Relaxed structures from a DFT study of the (11-21) twin boundary in WC-type WC

They can include metastable forms and reference structures, such as a clean host or a free molecule. Learned potentials proposed many of the starting structures, and made any amorphous part.

One form of the boundary (WC), relaxed in r2SCAN:
{"group": "C222_1", "cell": {"a": 5.045, "b": 6.376, "c": 26.233}, "sites": [["C", "8c", 0.1582, 0.1982, 0.0247], ["C", "8c", 0.1584, 0.4068, 0.9259], ["C", "8c", 0.1587, 0.0118, 0.8768], ["C", "8c", 0.1597, 0.3857, 0.1734], ["C", "8c", 0.1789, 0.22, 0.7813], ["W", "4a", 0.0086, 0.5, 0.5], ["W", "4b", 0, 0.484, 0.25], ["W", "8c", 0.0075, 0.3126, 0.6485], ["W", "8c", 0.0077, 0.292, 0.4014], ["W", "8c", 0.0082, 0.1042, 0.5494], ["W", "8c", 0.0107, 0.0832, 0.3041]]}

One form of the boundary (WC), relaxed in r2SCAN:
{"group": "C222_1", "cell": {"a": 5.045, "b": 6.376, "c": 26.258}, "sites": [["C", "4a", 0.0465, 0.5, 0.5], ["C", "4b", 0, 0.4874, 0.25], ["C", "8c", 0.046, 0.1046, 0.5493], ["C", "8c", 0.0466, 0.3131, 0.6481], ["C", "8c", 0.0474, 0.2911, 0.4014], ["C", "8c", 0.0511, 0.0774, 0.3047], ["W", "8c", 0.211, 0.3854, 0.327], ["W", "8c", 0.2127, 0.4063, 0.574], ["W", "8c", 0.213, 0.0098, 0.6233], ["W", "8c", 0.2131, 0.1979, 0.4753], ["W", "8c", 0.2205, 0.2246, 0.7211]]}

One form of the boundary (40 C and 40 W atoms), relaxed in r2SCAN:
80
Lattice="2.5224 3.1878 0 -5.0449 6.3756 0 0 0 26.1538" pbc="T T T"
C -0.689 1.925 0.3
C -3.216 5.111 0.298
W 0.151 3.851 0.943
W -2.375 7.04 0.947
C 1.833 2.59 1.6
C -0.691 5.775 1.592
W 0.149 1.333 2.247
W -2.381 4.514 2.234
C -0.694 3.261 2.884
C -3.228 6.454 2.89
W 0.144 5.179 3.537
W -2.378 8.374 3.552
C 1.835 3.942 4.204
C -0.712 7.101 4.177
W 0.179 2.673 4.815
W -2.358 5.812 4.773
C -0.808 4.55 5.374
C -3.115 7.7 5.627
W -0.003 0.171 6.211
W -2.519 3.301 6.17
C -1.909 7.704 6.805
C 0.806 4.576 6.988
W -0.146 2.663 7.595
W -2.731 5.821 7.571
C -1.825 3.927 8.174
C -4.346 7.119 8.208
W -0.141 5.186 8.827
W -2.674 8.369 8.846
C 0.706 3.268 9.509
C -1.832 6.452 9.477
W -0.146 1.331 10.15
W -2.67 4.52 10.129
C -1.834 2.595 10.783
C -4.356 5.776 10.786
W -0.15 3.855 11.437
W -2.672 7.041 11.434
C 0.692 1.926 12.086
C -1.833 5.115 12.077
W 2.374 3.188 12.731
W -0.15 6.378 12.725
C 0.693 4.452 13.375
C -1.834 7.638 13.377
W -0.147 2.524 14.024
W -2.674 5.712 14.02
C -1.832 3.789 14.669
C -4.356 6.973 14.677
W -0.141 5.049 15.31
W -2.671 8.231 15.324
C 0.705 3.109 15.966
C -1.828 6.302 15.961
W -0.145 1.19 16.628
W -2.667 4.385 16.614
C -1.81 2.463 17.254
C -4.357 5.621 17.281
W -0.165 3.751 17.85
W -2.701 6.891 17.892
C -1.715 5.014 18.451
C 0.593 1.864 18.704
W -0.003 6.262 19.247
W -2.519 9.393 19.288
C -0.613 1.859 19.882
C -3.328 4.988 20.065
W 0.208 3.742 20.648
W -2.377 6.9 20.672
C 1.824 2.444 21.285
C -0.697 5.636 21.251
W 0.151 1.194 21.923
W -2.381 4.377 21.904
C -0.69 3.111 22.553
C -3.228 6.296 22.586
W 0.147 5.043 23.206
W -2.377 8.233 23.227
C 1.833 3.787 23.863
C -0.689 6.969 23.86
W 0.149 2.523 24.511
W -2.372 5.709 24.513
C -0.689 4.449 25.153
C -3.215 7.637 25.163
W -2.372 3.186 25.802
W -4.896 6.375 25.808

One form of the boundary (WC), relaxed in r2SCAN:
{"group": "C222_1", "cell": {"a": 5.045, "b": 6.376, "c": 26.096}, "sites": [["C", "8c", 0.1139, 0.2069, 0.7728], ["C", "8c", 0.1228, 0.4058, 0.9255], ["C", "8c", 0.1234, 0.1979, 0.0248], ["C", "8c", 0.1251, 0.3829, 0.1734], ["C", "8c", 0.1254, 0.012, 0.8759], ["W", "4a", 0.0431, 0.5, 0.5], ["W", "4b", 0, 0.4729, 0.25], ["W", "8c", 0.0424, 0.291, 0.4008], ["W", "8c", 0.0426, 0.3131, 0.6491], ["W", "8c", 0.0433, 0.1043, 0.5495], ["W", "8c", 0.0502, 0.0865, 0.303]]}

The cleaved cell (20 C and 20 W atoms, net moment 0.5 μB), relaxed in r2SCAN with forces of up to 0.14 eV/Å left:
40
Lattice="2.5224 3.1878 0 -2.5224 3.1878 0 0 0 39.2325" pbc="T T F"
W 2.403 3.266 7.09
C 0.843 4.639 7.528
W -0.011 2.688 8.199
C -1.72 3.943 8.821
W -0.012 5.193 9.511
C 0.801 3.26 10.154
W -0.026 1.339 10.807
C -1.708 2.599 11.443
W -0.026 3.861 12.098
C 0.816 1.933 12.742
W 2.496 3.196 13.395
C 0.813 4.459 14.039
W -0.028 2.533 14.688
C -1.71 3.789 15.335
W -0.026 5.058 15.981
C 0.813 3.121 16.623
W -0.027 1.204 17.289
C -1.705 2.468 17.939
W -0.044 3.728 18.53
C 0.913 1.794 19.129
W 0.008 6.285 19.95
C -0.896 1.796 20.77
W 0.06 3.73 21.37
C 1.722 2.47 21.961
W 0.043 1.207 22.61
C -0.796 3.124 23.277
W 0.042 5.062 23.92
C 1.728 3.793 24.566
W 0.044 2.537 25.213
C -0.798 4.463 25.861
W -2.479 3.202 26.506
C -0.798 1.941 27.151
W 0.04 3.867 27.802
C 1.728 2.608 28.459
W 0.033 1.35 29.097
C -0.791 3.278 29.739
W 0.015 5.191 30.407
C 1.636 3.966 30.969
W 0.093 2.706 31.656
C -1.07 4.293 32.143

The cleaved cell (20 C and 20 W atoms, net moment 0.5 μB), relaxed in r2SCAN with forces of up to 0.14 eV/Å left:
40
Lattice="2.5224 3.1878 0 -2.5224 3.1878 0 0 0 39.2325" pbc="T T F"
C 1.068 4.301 7.09
W -0.096 2.713 7.577
C -1.639 3.973 8.263
W -0.018 5.198 8.825
C 0.788 3.286 9.493
W -0.036 1.357 10.136
C -1.731 2.614 10.774
W -0.043 3.874 11.43
C 0.795 1.947 12.081
W 2.475 3.208 12.726
C 0.794 4.469 13.371
W -0.048 2.542 14.019
C -1.732 3.798 14.666
W -0.046 5.067 15.312
C 0.792 3.128 15.956
W -0.047 1.21 16.622
C -1.726 2.473 17.272
W -0.064 3.733 17.862
C 0.891 1.798 18.462
W -0.013 6.285 19.283
C -0.92 1.792 20.104
W 0.038 3.726 20.702
C 1.699 2.465 21.293
W 0.02 1.201 21.944
C -0.819 3.118 22.61
W 0.02 5.054 23.252
C 1.704 3.784 23.898
W 0.021 2.528 24.545
C -0.82 4.453 25.193
W -2.503 3.191 25.838
C -0.823 1.927 26.49
W 0.019 3.854 27.134
C 1.702 2.593 27.789
W 0.019 1.332 28.426
C -0.808 3.254 29.078
W 0.005 5.186 29.721
C 1.714 3.936 30.411
W 0.004 2.68 31.033
C -0.85 4.632 31.704
W -2.41 3.259 32.143
